Relaxed structures from a DFT study of P on Si's site next to interstitial F in SiO2 (P3221)

They can include metastable forms, forms that only their symmetry keeps from distorting, and reference structures, such as a clean host or a free molecule. Many lattices were held, and may come from another functional. Learned potentials proposed many of the starting structures, and made any amorphous part.

A supercell with the defect (1 F, 96 O, 1 P and 47 Si atoms, charge +1, net moment 1 μB), relaxed in HSE06:
145
Lattice="-12.2981 4.2602 0 -2.4596 -12.7805 0 7.3788 4.2602 10.8321" pbc="T T T"
Si -11.043 -1.981 0.017
Si -6.118 -1.95 0.041
Si -8.545 2.29 0.028
Si -6.139 -10.56 0.074
Si -8.612 -6.218 0.07
O -2.234 -6.072 0.581
O -12.053 -5.97 0.623
O -4.682 -10.286 0.692
O -7.126 -6.021 0.66
O -9.602 -1.731 0.688
O -4.658 -1.748 0.677
O -12.019 2.539 0.652
O -7.087 2.511 0.674
O -2.202 -10.988 1.145
O -4.68 -6.835 1.122
O -2.181 -2.486 1.118
O -12.057 -2.498 1.164
O -7.145 -2.449 1.183
O -4.663 1.631 1.206
O -9.561 1.76 1.162
O -9.587 -6.669 1.263
Si -3.647 -10.787 1.822
Si -11.09 -6.513 1.796
Si -6.112 -6.549 1.803
Si -1.24 -6.547 1.754
Si -3.625 -2.272 1.797
Si -8.598 -2.233 1.84
Si -11.019 2.001 1.796
Si -6.112 1.957 1.836
O -11.615 -7.92 2.358
O -1.719 -7.924 2.429
O -4.113 -3.679 2.41
O 0.739 -3.662 2.389
O -1.682 0.594 2.44
O -6.644 -7.913 2.462
O -9.147 -3.62 2.472
O -6.715 0.609 2.469
O -1.207 -5.393 2.891
O -3.568 -9.688 3.002
O -11.019 -5.44 3.008
O -5.987 -5.427 2.954
O -8.54 -1.157 3.041
O -3.543 -1.183 2.98
O 1.364 -1.202 3.011
O -5.995 3.06 3
Si -0.167 -4.349 3.512
Si -7.513 -8.586 3.64
Si -2.615 -8.549 3.62
Si -9.972 -4.392 3.606
Si -5.045 -4.284 3.581
Si -2.577 -0.061 3.611
Si -9.988 4.228 3.588
Si -7.591 -0.009 3.669
O -5.971 -3.127 4.208
O -8.456 -7.494 4.349
O -3.511 -7.394 4.288
O -3.49 1.05 4.327
O 1.391 1.102 4.261
O 0.895 -5.245 4.41
O -10.959 -3.359 4.421
O -0.944 -3.295 4.412
O -8.509 1.098 4.394
O -8.979 -4.979 4.712
O -1.592 -0.738 4.686
O -4.056 3.577 4.742
O -8.948 3.661 4.679
O -1.646 -9.165 4.756
O -4.116 -4.887 4.754
O -6.599 -0.643 4.771
P 1.319 -6.383 5.313
Si -3.587 -6.25 5.418
Si -1.097 -2.059 5.446
Si -6.066 -2.029 5.381
Si -3.54 2.221 5.433
Si 1.342 2.237 5.4
Si -8.442 2.336 5.44
Si -8.487 -6.328 5.451
O -9.586 -1.878 5.895
O -2.12 -5.969 6.045
O -6.934 2.54 5.97
O -2.076 2.491 6.041
O 2.806 2.505 6.024
O -7.032 -6.053 6.073
O -4.646 -1.786 6.086
O 0.311 -1.722 6.134
F 1.27 -3.948 6.423
O 0.347 -6.683 6.45
O -7.132 -2.567 6.48
O -4.557 -6.737 6.607
O -2.162 -2.506 6.567
O 0.375 1.745 6.592
O -4.527 1.776 6.632
O -7.048 6.057 6.637
O 2.935 -2.18 6.736
Si 1.383 -2.464 7.108
Si -8.552 -2.283 7.146
Si -6.021 -6.521 7.242
Si -1.085 -6.33 7.208
Si -3.601 -2.235 7.23
Si -6.011 2.037 7.198
Si 3.774 2.042 7.225
Si -1.073 2.061 7.225
O 3.169 -7.863 7.832
O -6.589 0.668 7.821
O -4.102 -3.599 7.922
O 3.23 0.678 7.897
O -4.074 4.882 7.894
O -1.508 -7.643 8.015
O -1.611 0.743 7.967
O 3.791 -5.33 8.187
O -0.797 -5.076 8.15
O 1.262 -0.957 8.216
O -3.501 -1.064 8.332
O -0.941 3.284 8.263
O -5.97 -5.387 8.385
O -5.996 3.16 8.357
O 3.79 3.169 8.379
O 1.006 -3.088 8.585
Si -7.554 0.014 8.929
Si 2.275 -8.485 9.032
Si -5.057 -4.242 9.049
Si -2.599 0.063 9.041
Si 2.288 0.081 9.044
Si -5.062 4.289 9.023
Si -0.069 4.385 9.033
Si -0.114 -4.086 9.218
O 3.782 -3.16 9.61
O -5.996 5.449 9.638
O 1.351 -7.334 9.67
O -6.039 -3.13 9.67
O -3.573 1.171 9.685
O 1.343 1.186 9.711
O -1.075 5.465 9.669
O -1.269 -3.151 9.813
O -6.664 -0.653 10.092
O -4.141 -4.843 10.232
O 3.121 -0.7 10.154
O -1.707 -0.583 10.222
O -4.18 3.665 10.221
O 0.792 3.697 10.21
O 5.694 3.677 10.166
O 0.639 -4.914 10.361
Si 3.686 -2.074 10.787
Si -6.126 -1.99 10.804
Si 6.216 2.293 10.811
